Relaxed surfaces of Ti6Ni16Si7 (Fm-3m)

Miller indices refer to the conventional cell with roughly a = 11.1 Å. A slab's termination, or an adsorbate's site, needn't be the most stable one. Unless it was free, the lattice is the bulk crystal's, which may come from another functional.

A (110) slab (48 Ni, 21 Si and 18 Ti atoms), relaxed in PBEsol with the first 29 atoms held:
87
Lattice="7.8206 0 0 0 11.06 0 0 0 25.1165" pbc="T T F"
Si 0 0 11.26
Ni 1.314 1.836 11.26
Ni 6.506 1.836 11.26
Ti 3.91 2.234 11.26
Ni 2.067 4.227 11.26
Ni 5.753 4.227 11.26
Si 0 5.53 11.26
Si 3.91 5.53 11.26
Ni 2.067 6.833 11.26
Ni 5.753 6.833 11.26
Ti 3.91 8.826 11.26
Ni 1.314 9.224 11.26
Ni 6.506 9.224 11.26
Ni 0 3.694 12.575
Ni 0 7.366 12.575
Ti 2.331 0 12.84
Ti 5.49 0 12.84
Ni 3.91 4.227 13.103
Ni 3.91 6.833 13.103
Si 1.955 2.765 13.215
Si 5.865 2.765 13.215
Si 1.955 8.295 13.215
Si 5.865 8.295 13.215
Ni 0 1.303 13.328
Ni 0 9.757 13.328
Ti 1.58 5.53 13.591
Ti 6.241 5.53 13.591
Ni 3.91 1.836 13.856
Ni 3.91 9.224 13.856
Si 0 0 7.212
Si 3.91 0 7.336
Ni 2.533 3.679 7.368
Ni 5.287 3.679 7.368
Si 3.91 5.53 7.406
Ni 2.533 7.381 7.368
Ni 5.287 7.381 7.368
Ni 1.87 1.25 7.469
Ni 5.951 1.25 7.469
Ti 0 3.065 7.469
Ti 0 7.994 7.469
Ni 1.87 9.81 7.469
Ni 5.951 9.81 7.469
Ni 3.91 1.861 8.61
Ni 3.91 9.199 8.61
Ti 1.62 5.53 8.918
Ti 6.201 5.53 8.918
Ni 0 1.268 9.2
Ni 0 9.792 9.2
Si 1.987 2.756 9.33
Si 5.834 2.756 9.33
Si 1.987 8.304 9.33
Si 5.834 8.304 9.33
Ni 3.91 4.233 9.428
Ni 3.91 6.827 9.428
Ti 2.344 0 9.707
Ti 5.476 0 9.707
Ni 0 3.69 9.897
Ni 0 7.37 9.897
Si 3.91 5.53 15.135
Si 3.91 0 15.164
Ni 1.849 1.311 15.174
Ni 5.972 1.311 15.174
Ti 0 3.317 15.166
Ni 2.596 3.677 15.174
Ni 5.225 3.677 15.174
Ni 2.596 7.383 15.174
Ni 5.225 7.383 15.174
Ti 0 7.743 15.166
Ni 1.849 9.749 15.174
Ni 5.972 9.749 15.174
Si 0 0 15.26
Ni 3.91 1.816 16.595
Ni 3.91 9.244 16.595
Ti 1.662 5.53 16.658
Ti 6.158 5.53 16.658
Ni 0 1.458 17.04
Ni 0 9.602 17.04
Ti 2.145 0 17.23
Ti 5.675 0 17.23
Si 1.937 2.795 17.195
Si 5.883 2.795 17.195
Ni 3.91 4.278 17.182
Ni 3.91 6.781 17.182
Si 1.937 8.265 17.195
Si 5.883 8.265 17.195
Ni 0 3.961 17.635
Ni 0 7.099 17.635

A (111) slab (32 Ni, 14 Si and 12 Ti atoms), relaxed in PBEsol with the first 22 atoms held:
58
Lattice="7.8206 0 0 -3.9103 6.7728 0 0 0 26.3204" pbc="T T F"
Ni 1.843 1.064 11.08
Ni 5.978 1.064 11.08
Ni 3.91 4.645 11.08
Si 0 0 11.833
Si 3.91 0 11.833
Ni 3.91 2.258 11.846
Si -1.955 3.386 11.833
Si 1.955 3.386 11.833
Ni 0 4.515 11.819
Ni 0 2.128 12.585
Ni -2.067 5.709 12.585
Ni 2.067 5.709 12.585
Ti 2.331 1.346 13.735
Ti 5.49 1.346 13.735
Ti 3.91 4.082 13.735
Ni -1.314 3.756 13.966
Ni 1.314 3.756 13.966
Ni 0 6.033 13.966
Ni 0 0 14.09
Si 0 2.258 15.025
Si -1.955 5.644 15.025
Si 1.955 5.644 15.025
Ni 0 1.619 7.559
Ti -1.593 3.596 7.555
Ti 1.593 3.596 7.555
Ni -2.509 5.964 7.559
Ni 2.509 5.964 7.559
Ti 0 6.355 7.555
Ni 3.91 2.258 7.738
Si 1.942 1.121 8.598
Si 5.879 1.121 8.598
Si 3.91 4.531 8.598
Ni 0 0 9.548
Ni 3.91 0.741 9.705
Ni 2.597 3.016 9.705
Ni 5.223 3.016 9.705
Ti 0 2.666 9.939
Ti -1.601 5.44 9.939
Ti 1.601 5.44 9.939
Ni 0 4.515 15.992
Ni 1.322 0.763 16.08
Ni 6.499 0.763 16.08
Ni 3.91 5.247 16.08
Ti 3.91 0.441 16.286
Ti 2.337 3.166 16.286
Ti 5.483 3.166 16.286
Ni 0 2.365 17.471
Ni -1.862 5.59 17.471
Ni 1.862 5.59 17.471
Ni 3.91 2.258 18.129
Ni 0 0 18.188
Si 1.949 1.125 18.249
Si 5.872 1.125 18.249
Si 3.91 4.523 18.249
Si 0 4.515 18.284
Ni -1.912 3.411 18.692
Ni 1.912 3.411 18.692
Ni 0 6.723 18.692

A (511) slab (80 Ni, 35 Si and 30 Ti atoms), relaxed in PBEsol with the first 53 atoms held:
145
Lattice="7.8206 0 0 -3.9103 20.3185 0 0 0 25.3425" pbc="T T F"
Ni -2.067 19.964 10.732
Ni 2.067 19.964 10.732
Ni 0 9.653 10.855
Ni -1.314 11.788 10.905
Ni 1.314 11.788 10.905
Ni 0 18.554 10.887
Ti 2.331 5.283 10.973
Ti 5.49 5.283 10.973
Ni 0 1.419 11.234
Ni 3.91 0.765 11.603
Si 0 7.525 11.607
Si 3.91 7.525 11.607
Ni 3.91 14.286 11.611
Si -1.955 17.685 11.607
Si 1.955 17.685 11.607
Ni 0 13.632 11.98
Ti 2.331 9.768 12.241
Ti 5.49 9.768 12.241
Ni 1.314 3.263 12.309
Ni 6.506 3.263 12.309
Ni 3.91 16.815 12.327
Ni 0 5.397 12.359
Ni -1.843 15.405 12.482
Ni 1.843 15.405 12.482
Ti 3.91 19.421 12.65
Si 1.955 1.129 12.671
Si 5.865 1.129 12.671
Ti 3.91 3.155 12.693
Si 0 11.288 12.671
Ni 1.843 7.171 12.861
Ni 5.978 7.171 12.861
Ni 3.91 5.761 13.016
Ni 0 17.179 12.983
Ni -1.314 19.313 13.033
Ni 1.314 19.313 13.033
Ti -2.331 12.808 13.101
Ti 2.331 12.808 13.101
Ni 0 8.944 13.362
Ni 0 1.492 13.74
Si 1.955 4.891 13.735
Si 5.865 4.891 13.735
Ni 3.91 8.291 13.731
Si 0 15.051 13.735
Si 3.91 15.051 13.735
Ni 3.91 0.839 14.109
Ni -1.314 10.788 14.438
Ni 1.314 10.788 14.438
Ti -2.331 17.293 14.37
Ti 2.331 17.293 14.37
Ni 0 4.022 14.455
Ni 0 12.923 14.488
Ni 2.067 2.612 14.61
Ni 5.753 2.612 14.61
Si 3.91 12.775 7.402
Ni -0.027 19.413 7.477
Si 5.778 2.581 7.556
Ni 3.913 18.818 7.802
Ni 3.689 1.927 8.13
Ni 2.643 8.471 8.112
Ni 5.175 8.504 8.107
Ni 3.907 10.676 8.192
Ti -1.685 14.984 8.202
Ti 1.682 14.986 8.204
Ni 1.885 0.327 8.289
Ni 5.848 0.429 8.272
Si 3.916 16.633 8.309
Si 1.913 6.347 8.465
Si 5.953 6.43 8.46
Ti 3.961 4.386 8.589
Ni -0.057 2.177 8.745
Ni 1.485 4.101 8.713
Ni 6.505 4.298 8.724
Ti 0.021 8.399 8.656
Ni -2.089 12.486 8.666
Ni 2.088 12.485 8.666
Ni 0.002 11.122 8.833
Ti -1.621 18.147 8.9
Ti 1.624 18.148 8.906
Ni 3.909 14.26 9.07
Ni 0.001 13.605 9.298
Si 7.779 0.022 9.41
Ni 3.924 6.774 9.411
Si -1.957 10.186 9.401
Si 1.959 10.18 9.396
Si 3.893 0.04 9.471
Ni 0.04 6.079 9.806
Ti 2.295 2.225 10.15
Ti 5.484 2.24 10.195
Ni 3.908 9.285 10.197
Ni -2.624 16.068 10.167
Ni 2.621 16.069 10.161
Ni 3.909 18.225 10.288
Ni 1.85 7.867 10.376
Ni 5.974 7.897 10.384
Si 0.017 3.779 10.503
Ti 3.91 11.904 10.531
Si -1.929 13.919 10.592
Si 1.929 13.918 10.593
Ti 0 15.946 10.557
Si 1.968 8.664 14.745
Si 5.851 8.664 14.746
Ti 0 6.622 14.76
Ti 3.911 10.682 14.818
Si 0.016 18.797 14.841
Ni -1.84 14.676 14.956
Ni 1.843 14.705 14.963
Ti 1.573 0.018 15.147
Ni 3.909 4.365 15.056
Ti 6.204 0.035 15.194
Ni 2.625 6.524 15.197
Ni 5.193 6.525 15.193
Ni 3.908 13.287 15.154
Ni 0.04 16.496 15.541
Ni 0 8.986 15.81
Si -0.016 2.222 15.873
Si 3.869 2.243 15.936
Si -1.947 12.39 15.918
Si 1.951 12.394 15.923
Ni 3.923 15.79 15.929
Ni 3.909 8.409 16.326
Ti 1.629 4.444 16.433
Ti 6.201 4.448 16.437
Ni 3.852 0.081 16.597
Ni 0.002 11.528 16.626
Ni -1.32 18.271 16.618
Ni 1.487 18.467 16.625
Ni 2.074 10.047 16.727
Ni 5.745 10.049 16.728
Ti 0.023 14.177 16.698
Ti 3.959 18.19 16.754
Si -1.877 16.131 16.881
Si 1.919 16.213 16.877
Ni 3.912 11.731 17.031
Ni 1.936 1.832 17.071
Ni 5.798 1.944 17.053
Si 3.914 6.01 17.054
Ni 7.599 0.333 17.212
Ti 1.625 7.621 17.169
Ti 6.191 7.623 17.171
Ni -2.659 14.045 17.225
Ni 2.654 14.078 17.221
Ni 3.922 3.798 17.525
Si -2.042 19.994 17.783
Ni -0.024 3.185 17.86
Si 0 9.67 17.925

A (211) slab (80 Ni, 35 Si and 30 Ti atoms), relaxed in PBEsol with the first 48 atoms held:
145
Lattice="7.8206 0 0 0 19.1565 0 0 0 26.1177" pbc="T T F"
Ti 2.331 8.288 11.083
Ti 5.49 8.288 11.083
Ni 2.596 14.904 11.236
Ni 5.225 14.904 11.236
Ni 0 2.133 11.255
Ti 0 14.674 11.561
Ni 0 7.138 11.865
Si 0 0 11.995
Si 3.91 0 11.995
Ni 3.91 2.257 11.995
Ni 3.91 6.399 11.995
Si 0 9.578 11.995
Ni 3.91 12.758 11.995
Ni 3.91 16.899 11.995
Ni 0 12.019 12.125
Ti 0 4.483 12.428
Ni 0 17.023 12.735
Ni 2.596 4.253 12.754
Ni 5.225 4.253 12.754
Ti 2.331 10.868 12.907
Ti 5.49 10.868 12.907
Si 1.955 6.385 13.124
Si 5.865 6.385 13.124
Si 1.955 15.964 13.124
Si 5.865 15.964 13.124
Ni 2.067 18.404 13.059
Ni 5.753 18.404 13.059
Ni 1.843 13.523 13.189
Ni 5.978 13.523 13.189
Ti 1.58 1.903 13.34
Ti 6.241 1.903 13.34
Ni 1.314 8.518 13.494
Ni 6.506 8.518 13.494
Ni 3.91 14.904 13.513
Ti 3.91 8.288 13.819
Ni 3.91 0.752 14.123
Ni 0 0.013 14.253
Si 3.91 3.193 14.253
Ni 0 6.372 14.253
Ni 0 10.514 14.253
Si 0 12.771 14.253
Si 3.91 12.771 14.253
Ni 0 15.028 14.253
Ni 3.91 5.633 14.382
Ti 3.91 17.254 14.686
Ni 3.91 10.638 14.992
Ni 1.314 17.023 15.011
Ni 6.506 17.023 15.011
Ni 0 0.762 7.528
Si 0 3.251 7.515
Si 3.91 12.877 7.469
Ni 0 5.488 7.637
Ni 3.91 6.22 7.582
Si 0 12.923 7.617
Ni 3.91 15.09 7.704
Ni 3.91 10.633 7.767
Ti 0 17.297 8.142
Ni 0 10.707 8.222
Ni 2.499 16.972 8.238
Ni 5.321 16.972 8.238
Ti 2.233 4.612 8.521
Ti 5.588 4.612 8.521
Si 1.958 9.585 8.54
Si 5.862 9.585 8.54
Ni 2.027 12.092 8.518
Ni 5.794 12.092 8.518
Si 1.972 19.148 8.594
Si 5.849 19.148 8.594
Ni 1.891 7.166 8.71
Ni 5.929 7.166 8.71
Ti 1.647 14.658 8.846
Ti 6.174 14.658 8.846
Ni 1.403 2.166 8.917
Ni 6.418 2.166 8.917
Ni 3.91 8.508 8.931
Ti 3.91 1.882 9.453
Ni 3.91 13.477 9.648
Si 0 6.406 9.681
Ni 0 8.674 9.674
Ni 0 4.1 9.794
Si 3.91 6.435 9.774
Ni 0 12.799 9.815
Si 3.91 16.027 9.781
Ni 3.91 18.459 9.768
Ni 0 19.144 9.776
Ti 3.91 10.857 10.169
Ni 3.91 4.272 10.466
Ni 1.317 10.628 10.479
Ni 6.504 10.628 10.479
Ti 1.589 17.252 10.652
Ti 6.232 17.252 10.652
Ni 1.816 5.633 10.816
Ni 6.005 5.633 10.816
Ni 2.071 0.76 10.915
Ni 5.749 0.76 10.915
Si 1.95 3.19 10.881
Si 5.871 3.19 10.881
Si 1.963 12.757 10.876
Si 5.857 12.757 10.876
Ti 1.586 4.467 15.121
Ti 6.234 4.467 15.121
Si 1.985 0.014 15.342
Si 5.835 0.014 15.342
Ni 1.842 12.017 15.305
Ni 5.979 12.017 15.305
Ni 2.115 7.131 15.424
Ni 5.706 7.131 15.424
Si 1.956 9.602 15.352
Si 5.865 9.602 15.352
Ti 2.307 14.661 15.577
Ti 5.514 14.661 15.577
Ni 2.605 2.145 15.73
Ni 5.216 2.145 15.73
Ni 0 8.481 15.789
Ti 0 1.901 16.078
Ni 3.91 4.159 16.542
Si 0 6.279 16.457
Ni 3.91 8.673 16.477
Ni 0 13.484 16.453
Ni 3.91 12.667 16.567
Si 0 15.949 16.555
Si 3.91 6.442 16.715
Ni 0 18.381 16.67
Ni 3.91 19.052 16.685
Ti 0 10.88 16.821
Ni 2.578 10.55 17.307
Ni 5.242 10.55 17.307
Ti 2.245 17.33 17.256
Ti 5.576 17.33 17.256
Ni 0 4.139 17.354
Ni 1.972 5.551 17.445
Ni 5.848 5.551 17.445
Ni 1.669 0.769 17.532
Ni 6.152 0.769 17.532
Si 2.012 3.194 17.634
Si 5.809 3.194 17.634
Ti 1.66 8.185 17.635
Ti 6.161 8.185 17.635
Si 1.871 12.687 17.631
Si 5.95 12.687 17.631
Ni 3.91 1.997 17.854
Ni 1.532 14.945 17.892
Ni 6.289 14.945 17.892
Ti 3.91 14.522 17.958
Ni 0 6.558 18.622

A (331) slab (80 Ni, 35 Si and 30 Ti atoms), relaxed in PBEsol with the first 53 atoms held:
145
Lattice="7.8206 0 0 3.9103 17.0446 0 0 0 27.376" pbc="T T F"
Ti 3.91 3.072 11.491
Ni 1.314 2.684 11.582
Ni 6.506 2.684 11.582
Ni 7.821 8.368 11.593
Ni 3.91 14.044 11.572
Ni 7.821 10.868 11.777
Si 7.821 0.897 12.004
Si 5.865 9.419 12.004
Si 9.776 9.419 12.004
Ni 3.91 7.971 12.23
Ni 7.821 4.795 12.435
Ni 3.91 10.471 12.414
Ni 5.225 16.155 12.425
Ni 10.416 16.155 12.425
Ti 7.821 15.767 12.516
Ni 3.91 5.434 12.828
Ti 1.58 6.814 13.003
Ti 6.241 6.814 13.003
Ni 5.978 13.827 12.973
Ni 9.663 13.827 12.973
Si 1.955 4.037 13.272
Si 5.865 4.037 13.272
Si 3.91 12.559 13.272
Si 7.821 12.559 13.272
Ti 2.331 1.26 13.541
Ti 5.49 1.26 13.541
Ni 5.978 11.291 13.571
Ni 9.663 11.291 13.571
Ni 7.821 2.64 13.717
Ti 7.821 9.351 14.028
Ni 3.91 3.279 14.109
Ni 2.596 8.963 14.12
Ni 5.225 8.963 14.12
Ni 3.91 14.647 14.13
Ni 7.821 0.103 14.315
Si 3.91 7.177 14.541
Si 5.865 15.699 14.541
Si 9.776 15.699 14.541
Ni 7.821 14.25 14.767
Ni 2.596 5.39 14.962
Ni 5.225 5.39 14.962
Ni 3.91 11.074 14.973
Ni 7.821 16.751 14.951
Ti 7.821 5.002 15.053
Ni 7.821 11.714 15.365
Ni 1.843 3.063 15.511
Ni 5.978 3.063 15.511
Ti 5.49 13.094 15.541
Ti 10.151 13.094 15.541
Si 3.91 1.794 15.81
Si 7.821 1.794 15.81
Si 5.865 10.316 15.81
Si 9.776 10.316 15.81
Ni 2.518 3.626 7.438
Ni 5.302 3.626 7.438
Ni 3.91 9.49 7.527
Ti 7.821 2.969 7.633
Ni 7.821 9.96 7.87
Ni 1.873 1.239 8.027
Ni 5.947 1.239 8.027
Si 1.972 8.46 8.129
Si 5.848 8.46 8.129
Si 3.91 17.003 8.052
Ti 5.536 11.209 8.169
Ti 10.105 11.209 8.169
Si 7.821 17.031 8.187
Ti 1.696 5.714 8.598
Ti 6.125 5.714 8.598
Ni 3.91 7.181 8.562
Ni 5.785 15.859 8.598
Ni 9.856 15.859 8.598
Ni 7.821 7.705 8.923
Ni 3.91 2.108 8.996
Ni 6.397 13.438 8.98
Ni 9.244 13.438 8.98
Ti 3.91 13.991 9.045
Ni 3.91 4.607 9.173
Si 1.975 3.101 9.511
Si 5.845 3.101 9.511
Si 7.821 11.71 9.463
Ni 7.821 1.634 9.712
Ni 7.821 4.177 9.836
Ni 6.505 9.849 9.897
Ni 9.137 9.849 9.897
Ni 7.821 15.503 9.852
Ti 3.91 9.451 9.994
Ni 3.91 16.219 10.284
Ni 2.046 7.54 10.419
Ni 5.775 7.54 10.419
Ti 2.35 0.528 10.499
Ti 5.47 0.528 10.499
Si 3.91 6.295 10.683
Si 7.821 6.288 10.731
Si 5.883 14.812 10.742
Si 9.758 14.812 10.742
Ni 2.064 5.022 11.035
Ni 5.757 5.022 11.035
Ti 5.488 12.039 11.004
Ti 10.153 12.039 11.004
Ni 7.821 13.396 11.153
Ni 1.843 0.538 16.145
Ni 5.978 0.538 16.145
Ti 6.261 7.564 16.072
Ti 9.38 7.564 16.072
Ni 3.91 8.929 16.325
Ni 6.514 15.284 16.641
Ni 9.127 15.284 16.641
Ti 3.91 15.631 16.565
Ni 3.91 3.914 16.723
Ni 7.821 9.557 16.663
Ni 3.91 6.448 16.84
Si 1.917 4.972 17.036
Si 5.904 4.972 17.036
Si 7.821 13.471 17.024
Ni 7.821 3.503 17.227
Ti 3.91 11.353 17.55
Ni 6.503 11.678 17.469
Ni 9.138 11.678 17.469
Ni 3.91 0.373 17.634
Ni 7.821 5.995 17.589
Ni 7.821 0.903 18.039
Ti 2.23 2.362 17.967
Ti 5.591 2.362 17.967
Ni 5.778 9.346 18.106
Ni 9.863 9.346 18.106
Si 7.821 8.094 18.422
Si 5.838 16.608 18.39
Si 9.803 16.608 18.39
Ni 2.055 6.825 18.527
Ni 5.766 6.825 18.527
Si 3.91 8.111 18.534
Ti 5.595 13.852 18.505
Ti 10.046 13.852 18.505
Ni 7.821 15.161 18.738
Ti 3.91 5.095 18.934
Ni 1.409 4.484 19.149
Ni 6.411 4.484 19.149
Ni 3.91 15.559 19.122
Ni 7.821 10.256 19.196
Ni 7.821 12.753 19.3
Si 7.821 2.723 19.452
Ni 3.91 10.179 19.615
Si 5.875 11.345 19.602
Si 9.767 11.345 19.602
Ni 3.91 12.664 19.807

A (331) slab (80 Ni, 35 Si and 30 Ti atoms), relaxed in PBEsol with the first 63 atoms held:
145
Lattice="7.8206 0 0 3.9103 17.0446 0 0 0 28.5225" pbc="T T F"
Ni 3.91 2.088 11.582
Ni 7.821 7.765 11.561
Ni 6.506 13.449 11.572
Ni 9.135 13.449 11.572
Ni 3.91 4.588 11.767
Si 1.955 3.14 11.993
Si 5.865 3.14 11.993
Si 7.821 11.662 11.993
Ni 7.821 1.691 12.219
Ni 7.821 4.191 12.403
Ni 6.506 9.875 12.414
Ni 9.135 9.875 12.414
Ni 7.821 15.56 12.425
Ti 3.91 9.488 12.505
Ni 3.91 16.199 12.817
Ti 2.331 0.535 12.993
Ti 5.49 0.535 12.993
Ni 2.067 7.548 12.963
Ni 5.753 7.548 12.963
Si 3.91 6.28 13.262
Si 7.821 6.28 13.262
Si 5.865 14.802 13.262
Si 9.776 14.802 13.262
Ti 5.49 12.025 13.53
Ti 10.151 12.025 13.53
Ni 2.067 5.011 13.56
Ni 5.753 5.011 13.56
Ni 7.821 13.405 13.706
Ti 3.91 3.072 14.018
Ni 1.314 2.684 14.109
Ni 6.506 2.684 14.109
Ni 7.821 8.368 14.12
Ni 3.91 14.044 14.098
Ni 7.821 10.868 14.304
Si 7.821 0.897 14.53
Si 5.865 9.419 14.53
Si 9.776 9.419 14.53
Ni 3.91 7.971 14.756
Ni 3.91 10.471 14.941
Ni 7.821 4.795 14.962
Ti 7.821 15.767 15.043
Ni 5.225 16.155 14.951
Ni 10.416 16.155 14.951
Ni 3.91 5.434 15.354
Ti 1.58 6.814 15.53
Ti 6.241 6.814 15.53
Ni 5.978 13.827 15.5
Ni 9.663 13.827 15.5
Si 1.955 4.037 15.799
Si 5.865 4.037 15.799
Si 3.91 12.559 15.799
Si 7.821 12.559 15.799
Ti 2.331 1.26 16.068
Ti 5.49 1.26 16.068
Ni 5.978 11.291 16.098
Ni 9.663 11.291 16.098
Ni 7.821 2.64 16.244
Ni 3.91 3.279 16.636
Ni 2.596 8.963 16.646
Ni 5.225 8.963 16.646
Ti 7.821 9.351 16.555
Ni 3.91 14.647 16.657
Ni 7.821 0.103 16.841
Ni 7.821 3.211 7.521
Ni 3.91 3.66 7.862
Si 1.945 2.19 8.115
Si 5.876 2.19 8.115
Ti 1.625 4.924 8.155
Ti 6.196 4.924 8.155
Ni 7.821 0.909 8.565
Ti 6.057 16.537 8.724
Ti 9.584 16.537 8.724
Ni 3.91 1.406 8.934
Ni 2.505 7.128 9.02
Ni 5.316 7.128 9.02
Ti 7.821 7.584 9.167
Ni 3.91 12.643 9.22
Ni 3.91 15.21 9.238
Si 5.846 13.85 9.407
Si 9.795 13.85 9.407
Si 3.91 5.407 9.46
Ni 7.821 12.361 9.748
Ni 3.91 9.405 9.839
Ni 7.821 14.919 9.774
Ni 2.593 3.565 9.891
Ni 5.228 3.565 9.891
Ti 7.821 3.187 9.998
Ni 7.821 9.918 10.24
Ni 1.857 1.259 10.425
Ni 5.964 1.259 10.425
Ti 5.537 11.299 10.51
Ti 10.104 11.299 10.51
Si 1.989 8.571 10.694
Si 5.832 8.571 10.694
Si 3.91 17.017 10.655
Si 7.821 17.033 10.74
Ti 1.591 5.764 11.01
Ti 6.23 5.764 11.01
Ni 5.758 15.759 11.029
Ni 9.883 15.759 11.029
Ni 3.91 7.165 11.151
Ti 3.91 13.801 11.484
Si 5.902 15.69 17.033
Si 9.739 15.69 17.033
Si 3.91 7.165 17.069
Ni 7.821 14.244 17.278
Ni 2.586 5.386 17.499
Ni 5.235 5.386 17.499
Ni 3.91 11.08 17.528
Ni 7.821 16.738 17.548
Ti 7.821 5.003 17.57
Ni 7.821 11.735 17.875
Ni 1.872 3.023 18.058
Ni 5.949 3.023 18.058
Ti 5.515 13.104 18.081
Ti 10.127 13.104 18.081
Si 5.898 10.324 18.298
Si 9.743 10.324 18.298
Si 3.91 1.778 18.389
Si 7.821 1.759 18.432
Ni 1.863 0.501 18.513
Ni 5.958 0.501 18.513
Ti 6.245 7.549 18.577
Ti 9.396 7.549 18.577
Ni 3.91 8.9 18.757
Ti 3.91 15.711 18.914
Ni 3.91 3.915 19.154
Ni 7.821 9.655 19.213
Ni 6.442 15.253 19.164
Ni 9.199 15.253 19.164
Ni 3.91 6.402 19.392
Si 7.821 13.466 19.541
Ni 7.821 3.693 19.602
Si 1.963 4.954 19.654
Si 5.857 4.954 19.654
Ni 7.821 6.058 19.957
Ti 3.91 11.101 20.025
Ni 6.44 11.699 19.999
Ni 9.201 11.699 19.999
Ni 5.771 9.374 20.456
Ni 9.87 9.374 20.456
Ni 2.008 6.975 20.913
Ni 5.812 6.975 20.913
Si 3.91 8.194 20.948
Si 7.821 8.151 20.871

A (210) slab (80 Ni, 35 Si and 30 Ti atoms), relaxed in PBEsol with the first 58 atoms held:
145
Lattice="11.06 0 0 -5.53 12.3654 0 0 0 27.5772" pbc="T T F"
Si 0 2.473 11.571
Ti 3.296 2.473 11.571
Ti 7.764 2.473 11.571
Ni -1.836 6.598 11.582
Ni 1.836 6.598 11.582
Si -2.765 8.656 11.571
Si 2.765 8.656 11.571
Ni -3.694 10.713 11.561
Ni 3.694 10.713 11.561
Ti 0 8.418 12.046
Ni 1.303 0.725 12.154
Ni 9.757 0.725 12.154
Ni 4.227 6.837 12.296
Ni 6.833 6.837 12.296
Ni 3.694 0.01 12.392
Ni 7.366 0.01 12.392
Ti 5.53 4.471 12.57
Si 2.765 4.946 12.808
Si 8.295 4.946 12.808
Si 0 11.129 12.808
Si 5.53 11.129 12.808
Ti 0 5.421 13.045
Ni -1.836 9.882 13.224
Ni 1.836 9.882 13.224
Ni -1.303 3.056 13.32
Ni 1.303 3.056 13.32
Ni 4.227 9.168 13.462
Ni 6.833 9.168 13.462
Ti 5.53 1.474 13.57
Si 2.765 1.237 14.044
Si 8.295 1.237 14.044
Ni 3.694 3.294 14.034
Ni 7.366 3.294 14.034
Ti -2.234 7.419 14.044
Ti 2.234 7.419 14.044
Si 5.53 7.419 14.044
Ni -3.694 11.545 14.055
Ni 3.694 11.545 14.055
Ti 0 0.999 14.519
Ni 4.227 5.671 14.627
Ni 6.833 5.671 14.627
Ni -1.303 11.783 14.769
Ni 1.303 11.783 14.769
Ni -1.836 4.957 14.865
Ni 1.836 4.957 14.865
Ti 0 9.418 15.044
Si 0 3.71 15.281
Si 5.53 3.71 15.281
Si -2.765 9.892 15.281
Si 2.765 9.892 15.281
Ti 5.53 10.367 15.518
Ni 1.836 2.463 15.697
Ni 9.224 2.463 15.697
Ni 4.227 8.002 15.793
Ni 6.833 8.002 15.793
Ni 4.227 1.748 15.935
Ni 6.833 1.748 15.935
Ti 0 6.42 16.043
Ni -1.536 9.299 7.501
Ni 1.536 9.299 7.501
Si -2.819 7.463 7.821
Si 2.819 7.463 7.821
Ti 0 7.266 7.851
Si 0 1.299 8.019
Ti 5.53 7.732 8.257
Ni -3.721 12.257 8.31
Ni 3.721 12.257 8.31
Ni 4.278 5.562 8.428
Ni 6.782 5.562 8.428
Ni -1.358 11.641 8.621
Ni 1.358 11.641 8.621
Ti 0 3.87 8.789
Ni -1.827 5.737 8.965
Ni 1.827 5.737 8.965
Si 0 9.894 9.018
Ni 3.904 1.641 9.083
Ni 7.156 1.641 9.083
Si 2.821 3.675 9.077
Si 8.239 3.675 9.077
Ti -3.285 9.906 9.185
Ti 3.285 9.906 9.185
Ti 5.53 3.498 9.602
Ni -1.29 8.122 9.732
Ni 1.29 8.122 9.732
Ni 1.385 1.93 9.798
Ni 9.675 1.93 9.798
Ni 3.685 7.424 9.928
Ni 7.375 7.424 9.928
Ti 5.53 11.909 10.1
Si 2.773 0.04 10.326
Si 8.287 0.04 10.326
Si 0 6.149 10.324
Si 5.53 6.158 10.381
Ti 5.53 0.453 10.586
Ni 3.68 4.938 10.757
Ni 7.38 4.938 10.757
Ni -1.287 10.44 10.859
Ni 1.287 10.44 10.859
Ni -1.311 4.223 10.954
Ni 1.311 4.223 10.954
Ti 5.53 8.879 11.102
Si 5.53 0.011 16.549
Ni 3.679 4.123 16.542
Ni 7.381 4.123 16.542
Si -2.771 6.208 16.494
Si 2.771 6.208 16.494
Ni -1.839 8.247 16.522
Ni 1.839 8.247 16.522
Ti -3.256 12.361 16.502
Ti 3.256 12.361 16.502
Ti 5.53 5.978 16.931
Ni -1.295 10.596 17.054
Ni 1.295 10.596 17.054
Ni -1.287 4.377 17.229
Ni 1.287 4.377 17.229
Ti 0 2.02 17.442
Ni -3.72 9.871 17.422
Ni 3.72 9.871 17.422
Si 2.775 2.414 17.775
Si 8.285 2.414 17.775
Si 0 8.6 17.81
Si 5.53 8.579 17.754
Ti 5.53 2.863 17.906
Ni 3.656 7.358 18.211
Ni 7.404 7.358 18.211
Ni 4.233 0.567 18.318
Ni 6.827 0.567 18.318
Ni -1.292 6.674 18.345
Ni 1.292 6.674 18.345
Ti 5.53 11.458 18.392
Ti 3.176 4.922 18.831
Ti 7.884 4.922 18.831
Ni -1.877 9.045 18.934
Ni 1.877 9.045 18.934
Ni 1.86 0.765 19.034
Ni 9.2 0.765 19.034
Si -2.686 11.147 18.969
Si 2.686 11.147 18.969
Si 0 4.961 19.079
Ti 0 10.927 19.158
Ni -1.303 3.14 19.429
Ni 1.303 3.14 19.429
Ni 3.961 2.693 19.678
Ni 7.099 2.693 19.678
Si 0 1.339 20.054
